Relaxed structures from a DFT study of randomly placed interstitial O atoms in RhAl (Pm-3m); 11.8 per 100 lattice sites

They can include metastable forms, forms that only their symmetry keeps from distorting, and reference structures, such as a clean host or a free molecule. Many lattices were held, and may come from another functional. Learned potentials proposed many of the starting structures, and made any amorphous part.

A periodic cell (106 Al, 25 O and 106 Rh atoms), relaxed in PBEsol with the lattice free:
237
Lattice="-0.0072 -12.0917 6.1448 3.1901 -6.0842 -12.3698 15.3787 2.9845 2.9774" pbc="T T T"
Al 4.785 -7.792 -10.993
O 4.336 -6.042 -10.718
Rh 6.107 -6.101 -9.558
Rh 6.311 -9.074 -9.353
Rh 3.307 -9.04 -9.295
Rh 12.529 -6.007 -9.274
Rh 3.221 -12.008 -9.194
Rh 9.695 -6.026 -9.157
Rh 3.169 -6.052 -8.984
O 7.76 -6.09 -8.381
Al 11.007 -7.739 -7.856
Al 14.062 -7.614 -7.863
Al 4.689 -13.561 -7.762
Al 7.831 -10.598 -7.797
Al 10.872 -10.646 -7.785
Al 4.779 -10.538 -7.785
Al 14.139 -4.567 -7.756
Al 17.237 -4.592 -7.809
Al 10.923 -4.492 -7.808
Al 7.918 -7.753 -7.732
Al 4.809 -7.548 -7.733
Al 4.71 -4.514 -7.726
Al 7.765 -4.412 -7.684
Rh 12.549 -2.904 -6.721
Rh 12.577 -6.211 -6.645
Rh 6.228 -12.096 -6.468
Rh 15.645 -3.05 -6.401
Rh 9.314 -12.11 -6.278
Rh 12.448 -12.109 -6.323
Rh 9.409 -9.17 -6.303
Rh 3.294 -9.07 -6.293
Rh 12.548 -9.129 -6.341
Rh 15.54 -9.091 -6.317
Rh 6.319 -8.953 -6.311
Rh 15.659 -6.079 -6.341
Rh 3.158 -3.001 -6.279
Rh 3.158 -15.085 -6.206
Rh 3.182 -12.055 -6.222
Rh 9.769 -6.437 -6.183
Rh 3.224 -6.05 -6.183
Rh 6.117 -3.014 -6.216
Rh 6.204 -15.04 -6.12
Rh 6.006 -6.002 -6.091
O 8.046 -5.259 -6.083
Rh 9.299 -2.779 -6.147
O 10.629 -4.505 -6.008
Rh 9.154 -14.968 -5.827
Al 14.01 -1.6 -4.876
Al 4.653 -13.579 -4.822
Al 13.949 -13.494 -4.839
Al 8.067 -10.568 -4.768
Al 11.033 -10.631 -4.839
Al 14.025 -10.626 -4.803
Al 17.025 -10.574 -4.767
Al 14.063 -7.551 -4.799
Al 17.094 -7.573 -4.803
Al 17.112 -4.609 -4.8
Al 1.743 -4.485 -4.802
Al 14.233 -4.54 -4.82
Al 17.052 -1.52 -4.816
Al 10.745 -16.548 -4.664
Al 4.703 -16.369 -4.681
Al 10.785 -13.469 -4.701
Al 4.535 -10.51 -4.712
Al 4.676 -7.568 -4.677
Al 7.846 -7.567 -4.742
Al 11.171 -7.594 -4.695
O 13.08 -5.947 -4.667
O 13.039 -3.185 -4.709
Al 10.821 -1.537 -4.675
Al 7.704 -16.597 -4.628
O 6.312 -10.936 -4.596
Al 4.662 -4.575 -4.634
Al 7.743 -13.516 -4.537
Al 7.703 -4.548 -4.467
Al 10.69 -4.589 -4.245
Rh 9.699 -9.074 -3.507
O 14.018 -14.664 -3.384
Rh 12.596 -9.093 -3.361
Rh 15.673 -6.081 -3.357
Rh 15.73 -3.057 -3.367
Rh 12.449 -12.086 -3.253
Rh 15.578 -12.083 -3.282
Rh 15.537 -9.066 -3.304
Rh 16.077 -15.184 -3.19
Rh 11.975 -15.036 -3.236
O 4.813 -12.757 -3.217
Rh 2.874 -12.017 -3.183
Rh 9.451 -11.99 -3.166
Rh 3.061 -9.072 -3.224
Rh 6.168 -3.123 -3.209
Rh 6.254 -15.218 -3.075
Rh 3.12 -15.117 -3.148
Rh 9.212 -6.157 -3.075
Rh 3.183 -6.106 -3.118
Rh 6.2 -6.141 -3.098
Rh 3.192 -3.172 -3.147
Rh 9.142 -3.028 -3.075
Rh 9.216 -15.098 -3.006
Rh 5.841 -9.039 -3.036
Rh 12.007 -3.045 -2.851
Rh 6.666 -12.018 -2.812
Rh 12.156 -6.03 -2.764
O 7.848 -9.033 -2.551
Al 14.068 -1.592 -2.047
Al 13.998 -4.613 -1.874
Al 17.151 -4.633 -1.857
Al 14.089 -13.611 -1.808
Al 14.027 -10.617 -1.778
Al 13.949 -7.594 -1.793
Al 16.993 -7.596 -1.797
Al 17.111 -13.576 -1.663
Al 11.044 -10.714 -1.684
Al 16.989 -10.595 -1.741
Al 10.787 -1.334 -1.656
Al 4.715 -13.625 -1.59
Al 10.782 -13.534 -1.612
Al 1.575 -10.613 -1.615
Al 4.53 -10.546 -1.552
Al 1.582 -7.554 -1.601
Al 4.557 -7.573 -1.554
Al 4.673 -4.655 -1.631
Al 1.647 -4.615 -1.565
Al 7.683 -4.643 -1.6
Al 4.542 -1.691 -1.593
Al 1.647 -1.629 -1.612
Al 7.907 -1.538 -1.618
Al 7.801 -13.643 -1.502
O 10.219 -9.135 -1.473
Al 7.663 -7.538 -1.494
Al 7.83 -10.509 -1.442
Al 10.799 -7.46 -1.449
Al 10.666 -4.604 -1.398
O 6.209 -1.072 -1.397
O 13.761 -3.013 -0.967
O 13.722 -0.236 -0.907
Rh 15.445 -6.074 -0.583
Rh 15.827 -3.09 -0.585
Rh 9.125 0.53 -0.634
Rh 12.501 -12.112 -0.239
Rh 15.497 -12.141 -0.249
Rh 12.727 -9.116 -0.249
Rh 15.477 -9.081 -0.228
Rh 3.173 -0.041 -0.201
Rh 3.112 -12.134 -0.126
Rh 6.167 -12.133 -0.085
Rh 9.3 -12.032 -0.092
Rh 6.064 -9.084 -0.128
Rh 3.068 -6.074 -0.056
Rh 3.141 -3.123 -0.064
Rh 3.076 -9.056 0.028
Rh 6.119 -6.16 -0.027
Rh 9.205 -6.175 0.042
Rh 6.133 -3.404 -0.044
Rh 15.714 -0.213 -0.045
Rh 6.084 0.474 0.008
Rh 12.358 -6.142 0.065
Rh 9.117 -3.371 0.063
Rh 11.941 -2.959 0.121
O 8.558 -1.346 0.103
Rh 8.964 -9.089 0.233
Rh 12.019 0.038 0.184
O 10.986 -9.111 0.967
O 6.125 -1.511 1.076
O 10.191 0.364 1.116
Al 13.716 -4.512 1.204
Al 1.625 -10.699 1.293
Al 4.671 -10.633 1.289
Al 13.974 -10.637 1.334
Al 16.955 -10.607 1.316
Al 1.584 -13.718 1.42
Al 4.661 -13.688 1.423
Al 7.715 -13.651 1.437
Al 10.875 -10.822 1.397
Al 7.668 -10.705 1.441
Al 13.958 -7.618 1.409
O 15.919 -6.112 1.447
O 15.311 -3.663 1.356
Al 4.404 -1.533 1.44
Al 14.029 1.402 1.391
Al 4.561 -7.531 1.465
Al 7.708 -7.465 1.533
Al 4.602 -4.585 1.519
Al 10.772 -4.647 1.543
Al 13.794 -1.402 1.511
Al 1.525 -7.473 1.564
Al 10.715 -7.478 1.615
Al 7.657 -4.643 1.572
Al 1.612 -4.499 1.568
Al 10.695 -1.526 1.646
Al 7.788 -1.51 1.724
Al 10.936 1.846 1.855
Rh 6.286 -9.008 2.562
Rh 12.411 -12.192 2.718
Rh 15.523 -12.159 2.732
Rh 6.25 -12.211 2.763
Rh 9.253 -12.105 2.847
Rh 15.473 -9.168 2.884
Rh 3.161 -12.492 2.961
O 1.723 -10.739 3.05
O 4.194 -10.599 3.014
Rh 2.959 -8.738 3.041
Rh 6.123 -6.059 3.02
Rh 3.08 -5.947 3.006
O 13.431 -4.613 2.968
Rh 9.252 -3.124 3.029
Rh 15.448 -0.044 2.952
Rh 12.53 -9.215 3.052
Rh 12.319 -6.41 3.054
Rh 9.218 -6.053 3.095
Rh 6.182 -3.12 3.118
Rh 12.346 -2.76 3.052
Rh 12.42 0.117 3.1
Rh 9.183 -9.086 3.195
Rh 15.456 -2.905 3.331
Rh 15.402 -6.18 3.458
Al 10.97 -10.606 4.286
Al 13.988 -10.704 4.405
Al 7.387 -10.368 4.399
O 5.566 -8.945 4.497
Al 7.595 -7.485 4.506
Al 10.77 -7.67 4.558
Al 13.922 -7.696 4.596
Al 4.529 -7.433 4.557
Al 10.838 -4.581 4.553
Al 13.926 -1.453 4.592
Al 13.897 -4.491 4.714
Al 1.588 -10.414 4.786
Al 4.504 -10.428 4.761
Rh 0.196 -12.121 5.77
Rh 15.421 -9.311 5.906
Rh 12.669 -9.22 6.044
Rh 12.322 -6.097 6.04
Rh 8.727 -8.917 6.066
Rh 15.274 -5.936 6.193
O 10.724 -9.038 6.649
Al 13.946 -7.56 7.531

A periodic cell (106 Al, 25 O and 106 Rh atoms), relaxed in PBEsol with the lattice free:
237
Lattice="0 -6.0261 12.4109 -9.1552 9.1439 6.2586 -12.1776 -9.1086 -3.138" pbc="T T T"
Al -10.753 -7.796 -1.644
O -9.199 -6.853 -1.546
Rh -12.264 -9.27 -0.374
Rh -12.411 -6.539 -0.144
Rh -15.436 -6.167 -0.134
O -10.803 -5.187 -0.113
O -13.289 -4.602 -0.038
Rh -6.048 -3.032 -0.023
Rh -9.092 -2.898 -0.013
Rh -8.836 -5.968 0.312
Al -4.624 -1.569 1.394
O -6.782 -0.032 1.413
Al -1.676 1.377 1.424
Al -10.707 -7.419 1.527
Al -16.786 -4.617 1.478
Al -4.595 -4.568 1.459
Al -1.597 -1.561 1.459
Al -4.666 1.455 1.52
O -12.932 -9.131 1.59
O -10.222 -9.126 1.584
Al -13.824 -7.57 1.584
Al -10.648 -4.491 1.586
Al -7.534 -4.47 1.642
Al -7.715 -1.582 1.603
Al -13.714 -1.504 1.593
Al -13.815 -4.635 1.673
Al -10.747 -1.518 1.665
Rh -3.225 -0.083 2.675
Rh -3.102 -3.099 2.777
Rh -12.233 -3.16 2.941
Rh -6.017 -6.016 3.015
Rh -15.28 -3.071 3.031
Rh -12.273 -6.164 3.051
Rh -15.325 -6.062 3.093
Rh -9.22 -5.985 3.104
Rh -9.151 -3 3.104
Rh -6.09 -2.967 3.074
Rh -18.18 -0.15 3.077
Rh -15.179 -0.041 3.096
Rh -12.204 0.133 3.105
Rh -9.19 3.024 3.079
Rh -6.197 3.02 3.168
Rh -9.211 0.017 3.266
Rh -6.171 0.001 3.411
Rh -18.246 -3.072 3.466
Rh -9.552 -9.171 3.566
Rh -12.336 -9.134 3.61
Al -13.815 -4.673 4.52
Al -10.668 -4.632 4.513
Al -13.881 -1.576 4.504
Al -16.733 -4.568 4.645
Al -7.615 -4.568 4.591
Al -4.608 -4.536 4.551
O -3.076 -1.956 4.586
Al -10.504 -1.525 4.619
Al -16.662 1.472 4.638
Al -13.685 1.581 4.633
Al -10.748 4.503 4.645
Al -13.716 4.574 4.641
Al -13.806 -7.546 4.734
Al -7.712 -7.481 4.691
Al -1.338 -1.685 4.745
Al -19.723 -1.493 4.736
Al -16.699 -1.526 4.656
Al -7.659 -1.526 4.711
O -3.212 0.612 4.657
Al -7.69 1.543 4.717
Al -10.648 1.586 4.661
Al -4.749 1.575 4.705
Al -7.752 4.445 4.652
O -9.285 5.588 4.656
O -6.871 6.021 4.692
Al -13.81 -10.655 4.803
Al -10.782 -7.522 4.788
Al -4.771 -1.452 4.756
Al -10.852 -10.639 4.884
O -12.209 -1.424 5.121
Rh -12.248 -3.382 5.806
Rh -6.062 -6.078 6.042
Rh -15.222 -6.068 6.092
Rh -9.231 -5.98 6.085
Rh -15.203 -3.067 6.106
Rh -6.103 -3.091 6.096
Rh -9.189 -3.028 6.134
Rh -18.041 -0.076 6.12
Rh -15.122 0.032 6.083
Rh -12.291 -6.099 6.153
Rh -9.19 0.02 6.231
Rh -12.173 0.344 6.233
Rh -9.181 3.025 6.237
Rh -15.171 3.058 6.192
Rh -12.19 3.136 6.185
Rh -6.158 3.085 6.178
Rh -12.177 6.035 6.152
Rh -12.556 -12.252 6.271
Rh -15.334 -9.112 6.312
Rh -9.076 -8.956 6.342
Rh -18.26 -3.07 6.285
Rh -6.164 0 6.291
Rh -9.111 9.007 6.26
Rh -12.396 -9.04 6.385
O -10.617 -11.482 6.507
Rh -3.081 -3.026 6.455
Rh -3.148 0.002 6.675
Rh -9.142 6.075 6.67
Al -4.524 -4.618 7.626
Al -7.72 -4.541 7.599
Al -10.86 -4.424 7.58
O -12.126 -2.308 7.581
Al -13.741 -1.52 7.557
Al -16.798 -7.783 7.72
Al -10.861 -7.538 7.661
Al -7.605 -7.529 7.728
Al -4.434 -7.536 7.696
O -17.096 -6.027 7.708
Al -13.818 -4.594 7.695
Al -1.629 -4.479 7.73
Al -16.677 -1.55 7.663
Al -7.678 -1.528 7.702
Al -16.611 1.542 7.68
Al -7.689 1.549 7.721
Al -13.65 1.642 7.701
Al -13.841 -10.62 7.786
Al -10.772 -10.284 7.844
Al -13.851 -7.5 7.784
Al -16.701 -4.291 7.783
Al -19.781 -1.706 7.804
Al -4.671 -1.511 7.822
Al -10.563 -1.399 7.75
Al -4.662 1.537 7.779
Al -10.705 1.569 7.769
Al -10.73 4.525 7.763
Al -7.673 4.51 7.846
O -7.58 -6.01 8.695
Rh -9.635 -5.924 8.881
Rh -6.139 -3.167 8.91
Rh -14.934 -0.01 8.905
Rh -6.144 3.052 9.016
Rh -12.363 -5.943 9.152
Rh -15.141 -3.021 9.189
Rh -9.203 -3.008 9.239
Rh -9.179 0.031 9.246
Rh -6.185 0.093 9.231
Rh -9.264 3.042 9.183
Rh -12.539 -12.194 9.303
O -10.566 -11.383 9.271
Rh -15.318 -9.085 9.312
Rh -9.283 -8.725 9.29
Rh -5.624 -6.069 9.254
Rh -3.189 -3.054 9.328
O -16.853 0.769 9.318
Rh -12.244 3.082 9.253
O -8.116 -10.57 9.368
Rh -12.396 -8.962 9.358
Rh -5.936 -8.983 9.354
Rh -2.921 -6.118 9.352
Rh -18.241 -2.999 9.356
Rh -12.188 0.047 9.352
Rh -9.193 6.097 9.417
Rh -15.174 -6.049 9.495
Rh -17.959 -6 9.556
Rh -12.235 -2.945 9.602
Al -13.885 -10.617 10.681
Al -10.722 -10.296 10.748
Al -7.687 1.44 10.714
Al -10.791 1.492 10.724
Al -10.812 4.635 10.746
Al -7.56 -7.676 10.813
Al -4.392 -7.672 10.764
Al -10.808 -7.568 10.834
Al -4.454 -4.521 10.776
Al -7.621 -4.309 10.778
O -6.204 -2.278 10.809
Al -7.805 -1.43 10.796
O -15.316 -0.679 10.843
Al -13.732 1.574 10.818
Al -7.698 4.714 10.846
Al -16.685 -7.611 10.901
Al -13.714 -7.465 10.88
O -19.518 -5.988 10.882
O -10.139 -5.935 10.894
Al -1.587 -4.624 10.934
Al -13.672 -4.533 10.909
Al -16.533 -4.434 10.871
Al -10.745 -4.286 10.91
Al -16.94 -1.484 10.912
Al -13.686 -1.491 10.949
Al -4.565 -1.507 10.882
Al -10.68 -1.448 10.855
Al -19.812 -4.25 10.979
Al -7.499 -10.524 11.054
O -7.726 -5.986 11.371
O -7.386 3.061 11.449
Rh -9.488 3.058 11.944
Rh -5.758 -6.066 12.035
Rh -9.194 0.062 12.243
Rh -3.009 -6.144 12.298
Rh -12.288 3.083 12.253
Rh -15.344 -9.033 12.431
Rh -12.218 -8.771 12.399
Rh -15.145 -6.084 12.443
Rh -17.871 -3.152 12.412
Rh -9.16 -3.005 12.421
Rh -3.208 -3.046 12.401
Rh -12.24 0.04 12.403
Rh -6.119 0.099 12.363
Rh -15.069 -3.066 12.525
Rh -12.188 -2.958 12.5
Rh -9.152 6.084 12.535
Rh -18.155 -6.139 12.566
Rh -12.264 -5.939 12.562
Rh -6.167 -3.108 12.72
Rh -9.395 -5.978 12.825
Rh -15.203 0.147 12.794
Al -7.682 1.392 13.789
Al -10.745 1.51 13.799
Al -16.539 -4.701 13.865
Al -16.678 -1.463 13.906
Al -10.689 -1.488 13.889
Al -7.675 -1.518 13.895
Al -16.705 -7.588 13.965
Al -19.786 -4.657 14.023
Al -13.668 -4.503 14.019
Al -13.689 -1.459 14.041
Al -4.615 -1.506 13.969
O -9.903 3.103 13.999
Al -7.741 -4.488 14.067
Al -10.748 -4.433 14.069
Rh -17.964 -3.378 15.141
Rh -9.204 0.085 15.073
Rh -6.135 0.02 15.173
Rh -15.105 -3.086 15.533
Rh -12.167 -2.922 15.533
Rh -12.104 0.044 15.471
Rh -9.158 3.002 15.913
Al -10.606 1.442 17.135
Al -7.577 1.644 17.173
